Relaxed structures: amorphous C63H37 at 2.236 g/cm³

A learned potential made each cell by melting and quenching, and DFT then relaxed it at 0 K.

A cell of the glass, at a fixed density (C85H50), relaxed in r2SCAN+rVV10:
135
Lattice="9.2662 0 0 0 9.2662 0 0 0 9.2662" pbc="T T T"
H 3.335 0.806 0.039
C 6.353 2.884 0.061
H 5.87 6.087 0.124
H 1.51 1.909 0.161
H 8.474 4.213 0.231
H 9.134 2.593 0.304
H 3.241 3.028 0.501
C 0.508 0.126 0.636
C 7.011 8.404 0.59
H 8.759 0.517 0.757
C 3.943 7.542 0.813
C 6.014 0.046 0.883
C 4.165 2.661 0.92
C 2.943 0.639 1.019
C 1.519 1.181 0.979
C 6.217 3.915 1.021
H 0.833 3.611 1.16
H 1.837 5.327 1.265
H 3.923 6.569 1.28
H 4.392 4.784 1.417
C 0.674 8.113 1.373
C 3.056 8.491 1.377
C 8.949 7.161 1.474
C 4.884 3.822 1.551
C 6.929 4.948 1.575
C 7.617 7.702 1.611
C 3.691 1.649 1.932
C 9.217 5.864 1.93
C 8.264 4.886 2.02
H 6.325 5.749 1.98
C 1.949 7.838 1.976
H 3.143 4.118 2.076
C 5.731 0.337 2.2
C 0.671 3.268 2.176
C 1.291 1.914 2.284
C 1.382 5.559 2.252
H 7.792 2.825 2.53
H 4.964 3.673 2.63
C 8.578 3.565 2.699
C 2.155 6.713 2.729
C 4.777 1.188 2.778
H 4.977 7.429 2.782
H 0.739 1.276 2.939
C 2.651 2.201 2.859
H 4.875 5.673 2.918
C 2.806 3.687 2.995
C 1.435 4.264 2.99
C 7.243 7.905 2.97
C 6.43 8.97 3.23
H 8.275 0.564 3.345
C 4.67 6.614 3.405
H 6.195 4.237 3.715
H 8.886 6.901 3.737
H 2.739 1.709 3.824
C 3.216 6.686 3.783
H 0.475 9.022 3.897
H 7.4 6.051 3.957
C 7.843 7.046 4.009
H 3.083 8.823 4.047
C 8.894 0.362 4.204
C 5.02 1.35 4.164
C 8.809 3.91 4.187
C 3.414 4.147 4.219
C 0.781 4.45 4.281
H 5.259 6.625 4.316
C 6.116 0.429 4.428
H 9.245 1.332 4.546
C 6.464 4.067 4.746
C 3.009 5.498 4.664
C 3.028 7.928 4.68
C 7.721 3.861 5.117
C 4.524 2.141 5.245
H 1.367 2.266 5.191
C 3.619 3.267 5.237
C 1.595 5.389 5.156
C 0.997 6.746 5.401
C 1.723 7.9 5.417
H 3.882 8.008 5.366
C 6.896 0.479 5.517
H 5.684 4.137 5.475
H 3.638 5.728 5.515
C 7.872 7.489 5.466
C 8.188 9.009 5.455
H 6.375 6.105 5.86
H 5.769 7.746 5.918
H 3.223 0.646 6.029
C 8.99 6.678 6.045
C 1.734 2.23 6.219
H 7.932 3.723 6.163
C 6.599 7.109 6.213
C 1.286 9.059 6.175
C 9.244 0.129 6.437
C 2.669 3.447 6.41
C 2.284 0.851 6.524
C 1.811 4.772 6.503
C 5.124 1.944 6.571
H 4.847 5.55 6.645
C 6.396 1.138 6.684
H 3.085 6.494 6.926
C 8.85 5.771 7.046
H 4.838 8.747 7.127
C 8.946 1.301 7.182
C 0.586 2.326 7.151
C 0.502 4.675 7.164
C 2.553 5.725 7.49
H 2.463 0.867 7.602
C 7.581 1.54 7.695
C 4.546 2.486 7.695
C 3.352 3.374 7.717
C 4.937 5.313 7.703
C 6.754 7.016 7.728
C 0.238 3.516 7.796
H 5.658 4.503 7.753
H 1.132 7.288 7.95
C 6.652 0.414 7.973
C 7.754 5.899 8.007
H 7.228 4.954 8.085
H 3.473 9.103 8.095
C 3.595 4.836 8.164
H 8.342 8.353 8.15
C 4.515 8.855 8.155
H 2.597 2.951 8.385
C 1.689 6.499 8.447
C 7.273 8.328 8.364
C 5.497 6.51 8.457
C 7.43 2.64 8.582
H 0.619 9.167 8.836
C 5.473 0.629 8.903
C 8.641 3.319 8.932
C 4.598 7.598 8.892
C 5.089 2.123 9.048
H 0.986 5.882 8.989
H 8.198 6.083 8.987
H 3.491 4.927 9.241
H 2.33 6.969 9.16

A cell of the glass, at a fixed density (C85H50), relaxed in r2SCAN+rVV10:
135
Lattice="9.2662 0 0 0 9.2662 0 0 0 9.2662" pbc="T T T"
C 4.362 6.319 0.029
H 3.072 0.481 0.221
C 5.881 6.303 0.227
C 3.648 7.586 0.328
H 0.937 0.983 0.615
H 0.094 4.072 0.688
C 5.683 1.744 0.823
H 3.901 5.633 0.752
C 6.507 7.528 0.852
H 3.262 2.638 1.023
C 5.39 4.019 1.041
C 4.286 8.5 1.144
C 5.692 8.595 1.099
H 1.628 4.707 1.244
H 0.832 7.296 1.242
C 6.265 0.58 1.342
C 6.042 5.322 1.345
C 6.177 2.881 1.472
C 0.822 4.003 1.474
H 4.396 3.967 1.501
C 7.788 7.552 1.483
C 2.535 2.13 1.636
C 1.292 2.622 1.72
C 7.581 0.663 1.85
C 7.384 5.265 1.882
C 8.261 6.271 1.931
H 2.194 8.05 1.927
C 8.327 8.761 1.943
H 5.455 5.765 2.14
C 7.342 2.936 2.187
C 1.205 7.742 2.156
C 8.173 1.861 2.258
H 3.847 6.674 2.314
C 3.65 9.122 2.296
C 2.924 0.986 2.429
C 0.369 8.884 2.484
C 7.841 4.175 2.72
C 0.311 2.031 2.776
C 0.091 4.354 2.787
C 0.047 5.841 2.909
H 2.531 5.155 2.988
C 0.847 0.724 3.13
H 2.665 3.599 3.224
H 4.709 4.182 3.214
C 1.176 6.712 3.19
C 3.694 6.799 3.383
C 3.467 8.268 3.519
C 2.413 6.015 3.638
H 5.812 6.585 3.588
C 2.21 0.852 3.73
H 5.389 0.786 3.802
C 0.607 3.291 3.75
H 7.522 4.331 3.762
H 7.43 7.603 3.805
H 7.016 0.253 4.013
C 4.902 6.193 4.046
H 6.335 2.646 4.078
C 2.117 3.326 4.11
C 4.967 4.688 4.146
C 0.062 6.589 4.233
H 3.704 2.017 4.394
H 6.002 4.446 4.355
C 2.671 8.911 4.409
C 6.167 0.655 4.559
C 2.62 2.009 4.553
H 9.259 3.258 4.629
C 8.148 7.384 4.577
H 5.168 8.164 4.714
C 6.621 2.076 4.958
H 7.702 2.086 4.959
H 0.193 1.615 5.078
C 2.115 5.55 5.065
H 4.95 6.53 5.052
C 4.169 4.085 5.23
C 2.65 4.175 5.274
C 0.615 5.704 5.296
H 9.223 9.206 5.33
C 5.614 8.817 5.439
H 7.85 5.352 5.556
H 2.58 6.258 5.74
C 0.211 0.856 5.835
C 7.862 7.661 5.858
C 2.275 8.771 5.858
C 2.396 1.965 6.037
C 8.763 4.971 5.993
H 1.592 7.938 6.025
H 4.787 9.232 6.016
H 8.784 2.818 6.104
C 6.128 2.875 6.122
C 4.672 3.188 6.101
H 6.1 5.94 6.114
H 4.007 7.037 6.105
C 6.539 8.069 6.407
C 1.587 0.773 6.458
C 2.288 3.38 6.544
H 3.149 8.579 6.458
H 8.702 1.064 6.555
C 8.484 3.66 6.697
C 0.238 6.065 6.739
C 3.585 2.517 6.85
C 6.969 3.565 6.931
C 5.945 6.648 6.929
C 8.773 7.285 6.908
H 6.45 0.82 7.122
C 4.482 6.952 7.068
H 3.844 5.019 7.505
H 4.383 7.935 7.526
C 6.603 9.088 7.53
C 1.363 5.634 7.564
C 1.518 4.105 7.65
C 0.073 3.694 7.922
C 1.619 0.801 7.96
C 3.766 5.991 7.958
C 3.895 1.765 8.087
C 6.465 4.278 8.145
C 2.341 6.42 8.121
C 8.743 7.939 8.065
C 6.528 5.868 8.169
H 7.588 6.07 8.239
H 5.751 8.933 8.189
C 7.893 9.073 8.204
C 2.931 0.885 8.513
H 0.072 2.786 8.489
H 4.303 4.083 8.468
H 8.933 4.497 8.535
H 2.068 3.906 8.575
C 8.456 0.912 8.662
H 7.864 1.811 8.809
C 5.218 3.677 8.829
C 0.609 0.88 8.863
C 4.971 2.191 8.912
H 7.24 4.046 8.889
H 0.073 7.601 8.892
C 2.425 7.579 8.93
H 1.641 8.27 9.101

A cell of the glass, at a fixed density (C85H50), relaxed in r2SCAN+rVV10:
135
Lattice="9.2662 0 0 0 9.2662 0 0 0 9.2662" pbc="T T T"
C 0.671 2.947 0.067
H 7.053 4.864 0.201
C 0.048 8.678 0.204
C 6.602 3.897 0.373
C 4.312 4.708 0.443
C 0.103 1.764 0.523
C 1.049 5.205 0.46
H 4.479 0.911 0.646
H 3.256 2.86 0.574
H 7.344 3.183 0.69
C 2.106 6.177 0.74
H 7.997 6.601 0.703
C 1.073 3.963 0.975
C 6.678 9.084 0.957
C 5.218 7.181 1.073
C 3.331 5.457 1.296
H 1.523 8.092 1.255
C 5.5 4.138 1.354
C 8.956 8.698 1.65
C 8.435 1.704 1.679
H 8.306 4.525 1.731
C 5.883 8.257 1.685
H 3.493 8.495 1.691
H 5.113 3.198 1.761
C 1.879 7.242 1.81
C 7.756 0.365 1.871
H 2.068 1.691 1.938
C 4.187 6.525 1.942
H 6.523 5.846 2.019
H 0.502 0.014 2.108
H 8.068 6.821 2.34
C 3.235 7.64 2.293
H 4.004 0.539 2.431
C 1.594 3.771 2.387
C 2.844 4.611 2.446
C 6 5.027 2.523
C 8.826 7.55 2.63
H 5.383 1.547 2.706
C 8.159 2.607 2.69
C 8.353 4.108 2.726
C 1.941 2.325 2.818
H 0.636 5.664 2.811
C 0.893 6.898 2.854
C 4.842 0.683 3.087
C 4.763 5.747 3.125
C 5.802 8.729 3.125
C 0.475 4.427 3.269
H 3.308 7.958 3.322
C 7.271 9.251 3.32
H 1.171 1.885 3.449
H 2.872 2.31 3.374
C 7.122 4.597 3.525
C 3.634 4.762 3.494
H 1.852 9.021 3.845
C 7.476 2.284 3.934
C 8.274 8.215 3.883
H 4.961 2.853 3.981
H 7.397 5.528 4.024
H 4.431 0.898 4.069
H 2.463 6.633 4.191
C 1.424 6.98 4.233
C 7.103 1.044 4.303
C 5.147 6.54 4.298
C 5.546 7.878 4.352
H 7.757 7.445 4.45
C 6.9 3.497 4.613
H 9.264 0.693 4.738
C 0.559 4.657 4.745
C 1.443 8.434 4.673
C 5.467 3.099 4.917
C 3.459 4.362 4.916
C 0.014 8.875 4.885
H 8.795 4.463 5.12
C 0.756 6.105 5.205
H 2.988 5.255 5.343
C 5.445 5.679 5.329
C 6.322 0.671 5.52
C 2.595 3.241 5.517
C 4.816 4.318 5.511
C 5.898 8.445 5.609
H 2.981 0.228 5.689
C 1.331 3.816 5.687
H 3.112 7.786 5.835
C 5.395 1.915 5.876
C 2.393 8.607 5.86
C 7.371 3.835 6.035
H 8.638 2.125 6.212
C 6.324 6.103 6.303
H 7.893 8.049 6.28
C 8.808 8.599 6.317
C 2.869 2.189 6.4
C 0.593 6.386 6.535
H 4.734 4.167 6.587
H 4.016 6.147 6.602
C 4.179 1.643 6.702
C 6.599 1.563 6.716
C 7.77 2.553 6.724
C 6.171 7.492 6.704
H 8.615 0.271 6.821
C 7.107 4.986 6.756
C 0.986 4.046 7.035
C 0.484 7.76 7.175
C 1.747 8.615 7.242
C 1.759 1.869 7.354
C 0.481 5.28 7.38
H 2.787 5.43 7.621
C 3.666 6.061 7.616
C 1.333 0.664 7.844
C 4.568 1 7.844
H 8.051 2.723 7.76
H 7.464 4.988 7.756
H 3.385 7.07 7.861
C 6.055 1.037 8.033
C 1.135 2.994 7.953
H 5.455 5.016 7.974
H 2.439 8.194 7.964
C 6.198 7.736 8.15
H 3.027 3.727 8.329
H 7.728 9.135 8.423
H 4.527 2.917 8.634
C 4.775 5.623 8.555
C 9.197 7.642 8.586
H 6.225 3.559 8.683
C 9.219 5.326 8.709
C 6.679 9.039 8.708
H 6.237 1.811 8.787
H 8.64 4.418 8.852
C 0.478 0.649 8.996
C 8.521 6.548 9.035
C 5.487 6.85 9.024
C 3.886 0.553 9.073
C 3.74 3.486 9.099
H 2.31 6.728 9.101
H 3.912 8.729 9.13
H 2.872 0.89 9.208

A cell of the glass, at a fixed density (C85H50), relaxed in r2SCAN+rVV10:
135
Lattice="9.2662 0 0 0 9.2662 0 0 0 9.2662" pbc="T T T"
C 6.474 5.453 0.148
H 7.462 8.399 0.12
C 4.348 1.875 0.207
C 0.296 3.793 0.174
H 4.899 6.77 0.243
C 3.629 0.625 0.319
C 8.87 6.47 0.35
H 0.379 9.115 0.254
C 2.261 0.793 0.451
C 1.809 2.042 0.75
C 4.526 4.275 0.679
H 8.425 7.398 0.656
C 6.546 8.579 0.662
C 3.882 3.043 0.806
H 6.659 1.453 1.007
C 5.592 6.33 0.958
H 2.036 7.642 1.046
H 8.779 0.495 1.137
C 0.866 4.575 1.195
C 0.318 5.856 1.492
C 6.77 0.534 1.563
C 2.656 2.9 1.609
C 4.571 5.411 1.555
C 6.187 7.501 1.642
H 0.666 8.26 1.635
H 8.032 2.665 1.724
C 1.998 4.195 1.873
H 7.543 4.419 1.851
H 4.258 8.208 2.048
C 8.211 0.618 2.05
H 4.842 1.007 2.179
H 5.867 2.935 2.175
H 7.074 7.195 2.198
H 0.311 2.222 2.305
C 8.522 2.027 2.452
H 2.871 2.37 2.546
C 5.678 0.46 2.61
C 0.615 6.503 2.642
C 5.216 8.225 2.57
H 2.289 0.122 2.727
C 3.834 5.633 2.703
C 0.606 8.027 2.678
C 2.534 5.097 2.798
C 7.219 4.47 2.876
H 2.693 7.726 2.907
H 6.898 5.494 3.022
C 6.11 3.441 3.105
C 8.657 8.861 3.076
H 0.072 4.18 3.248
C 1.974 8.471 3.228
H 7.815 8.228 3.283
H 1.149 1.217 3.454
H 5.188 3.891 3.459
C 1.507 5.794 3.538
C 8.383 4.025 3.736
C 8.172 2.506 3.83
C 5.074 7.48 3.829
C 4.29 6.367 3.88
H 8.132 6.623 3.885
H 8.863 0.096 4.009
H 3.763 0.649 3.988
C 5.853 1.092 4.005
H 4.079 2.364 4.117
C 6.644 2.446 4.122
H 1.875 2.506 4.343
C 4.421 1.38 4.441
C 1.232 1.623 4.447
H 6.103 5.511 4.488
C 2.122 8.594 4.73
H 3.924 4.528 4.801
H 7.473 0.065 4.937
C 1.384 5.806 4.902
C 8.289 6.885 4.925
C 6.399 0.103 4.992
C 9.14 2.104 4.973
H 8.805 7.828 4.971
C 5.833 7.963 4.993
H 3.124 8.273 5.047
C 3.922 5.578 5.144
C 8.515 4.437 5.178
H 1.513 7.799 5.188
C 1.838 0.624 5.315
H 4.326 1.318 5.518
C 6.446 3.046 5.525
C 6.328 5.585 5.54
C 9.229 5.793 5.46
H 8.706 1.338 5.611
H 1.168 3.694 5.57
C 6.958 6.967 5.634
H 5.379 3.168 5.719
C 0.147 3.381 5.75
C 2.549 5.734 5.726
C 7.162 4.378 5.847
H 5.08 7.953 5.782
H 6.179 0.515 5.964
H 2.781 2.861 5.973
H 6.79 2.317 6.247
C 5.009 5.574 6.244
H 0.54 7.954 6.633
C 2.196 0.891 6.719
H 0.052 3.314 6.822
H 4.858 4.631 6.785
C 2.782 2.306 6.906
H 7.322 4.377 6.913
C 0.024 5.863 6.898
H 2.951 0.148 6.991
C 7.045 7.642 6.984
C 2.471 6.012 7.073
C 0.034 8.786 7.068
H 3.817 2.244 7.221
C 4.852 6.646 7.258
C 7.959 8.751 7.27
H 8.343 6.03 7.371
H 2.253 2.915 7.632
C 1.147 6.038 7.64
C 0.944 0.51 7.687
C 3.559 6.699 7.737
C 5.858 7.577 7.669
C 7.357 0.719 7.767
C 8.147 1.852 8.041
C 6.043 0.736 8.16
C 0.244 1.698 8.208
C 7.565 3.07 8.429
C 6.188 3.132 8.597
C 5.474 1.916 8.652
C 3.238 7.666 8.688
C 5.547 8.673 8.662
C 0.875 6.691 8.833
C 8.349 4.156 8.875
C 4.108 8.705 9.018
C 1.349 9.129 9.038
C 0.798 2.523 9.204
C 5.698 4.291 9.175
C 7.825 5.443 9.186
C 1.874 7.718 9.238

A cell of the glass, at a fixed density (C86H50), relaxed in r2SCAN+rVV10:
136
Lattice="9.3007 0 0 0 9.3007 0 0 0 9.3007" pbc="T T T"
H 6.283 2.58 0.009
C 8.369 2.727 0.14
C 1.842 8.033 0.141
H 2.909 7.991 0.243
C 8.358 8.925 0.182
C 4.885 7.503 0.339
C 0.029 3.804 0.451
H 6.068 5.079 0.502
H 0.364 6.508 0.49
C 1.417 3.319 0.562
C 2.396 5.787 0.656
C 7.058 8.539 0.796
C 1.324 6.812 0.896
C 1.443 9.245 0.896
H 8.327 2.105 1.025
C 6.734 4.404 1.025
H 8.028 6.111 1.025
C 0.097 0.111 1.144
H 1.413 2.502 1.287
C 2.096 4.441 1.308
H 3.163 6.15 1.328
C 3.877 0.382 1.375
C 3.852 2.773 1.414
H 5.653 1.606 1.646
H 5.102 5.329 1.575
C 4.418 8.17 1.644
C 7.784 5.31 1.723
C 2.434 0.446 1.777
H 6.179 3.894 1.811
C 8.984 4.371 1.849
C 3.325 3.896 1.942
C 4.627 1.641 2.02
H 3.581 7.652 2.102
C 6.8 8.794 2.2
C 8.986 0.739 2.303
H 8.595 3.527 2.427
C 1.173 7.057 2.396
C 1.065 4.633 2.465
C 4.837 5.535 2.574
H 0.18 7.464 2.575
C 7.583 0.527 2.737
H 1.842 7.851 2.698
C 5.531 8.085 2.725
H 7.706 7.11 2.828
H 7.106 2.51 2.902
C 2.081 1.025 2.978
C 3.751 4.847 2.98
C 7.328 6.11 3.031
C 0.689 1.343 3.134
H 1.193 3.769 3.103
C 1.346 5.85 3.303
C 5.712 6.47 3.281
C 4.586 1.599 3.473
C 7.125 1.672 3.622
H 5.129 8.602 3.592
H 2.611 3.218 3.741
C 2.78 5.402 3.984
C 3.204 1.345 4.058
H 0.176 8.92 4.07
C 5.736 1.557 4.198
C 0.245 2.089 4.28
C 8.107 5.685 4.313
H 2.445 7.838 4.289
H 8.06 4.591 4.367
H 2.303 4.609 4.532
C 0.368 5.969 4.493
H 8.051 8.059 4.542
C 8.197 2.053 4.632
C 2.626 2.637 4.642
C 5.208 6.281 4.781
C 9.019 8.387 4.877
H 6.188 4.216 5.031
H 6.275 8.249 5.035
C 3.67 5.952 5.125
C 3.404 0.43 5.227
C 1.23 2.558 5.164
H 0.643 5.153 5.174
H 3.332 3.108 5.315
C 0.626 7.262 5.271
C 2.06 7.781 5.306
H 1.352 0.48 5.548
C 5.745 1.053 5.523
C 6.049 5.174 5.543
C 7.243 6.178 5.489
C 6.108 7.275 5.468
H 3.798 5.02 5.672
H 8.865 9.085 5.699
C 4.585 0.3 5.883
C 2.199 9.191 5.865
C 7.933 2.048 6.004
C 3.022 6.928 6.099
H 0.399 6.982 6.281
C 6.807 1.223 6.381
H 4.877 2.969 6.443
H 3.836 7.577 6.384
C 0.918 2.751 6.517
H 8.198 7.644 6.72
C 7.641 6.726 6.836
C 8.936 2.347 6.935
H 2.955 2.527 6.902
C 5.434 5.001 6.909
C 6.201 7.258 7.014
C 4.9 3.696 7.245
H 1.512 5.872 7.235
H 8.412 4.811 7.316
C 4.68 9.123 7.254
C 2.046 2.804 7.411
C 2.311 6.591 7.449
C 2.257 9.23 7.401
C 7.02 0.373 7.516
C 5.342 6.183 7.618
H 1.564 0.68 7.746
H 0.62 7.96 7.681
C 8.265 5.786 7.787
C 6.036 8.592 7.76
C 3.616 0.165 8
C 1.674 7.925 7.959
H 9.234 6.137 8.119
H 3.234 4.901 8.197
C 8.829 1.819 8.315
H 6.986 3.767 8.273
C 8.047 0.584 8.359
C 4.506 3.422 8.501
H 0.539 1.56 8.628
H 7.631 5.65 8.648
C 3.106 5.894 8.591
C 2.227 2.844 8.739
C 4.469 6.524 8.745
H 0.005 4.589 9.014
H 8.73 8.009 9.021
H 5.111 0.971 9.118
C 4.027 0.896 9.222
C 3.62 2.435 9.241
H 4.73 4.224 9.181
C 6.069 8.192 9.226
C 7.056 3.346 9.268
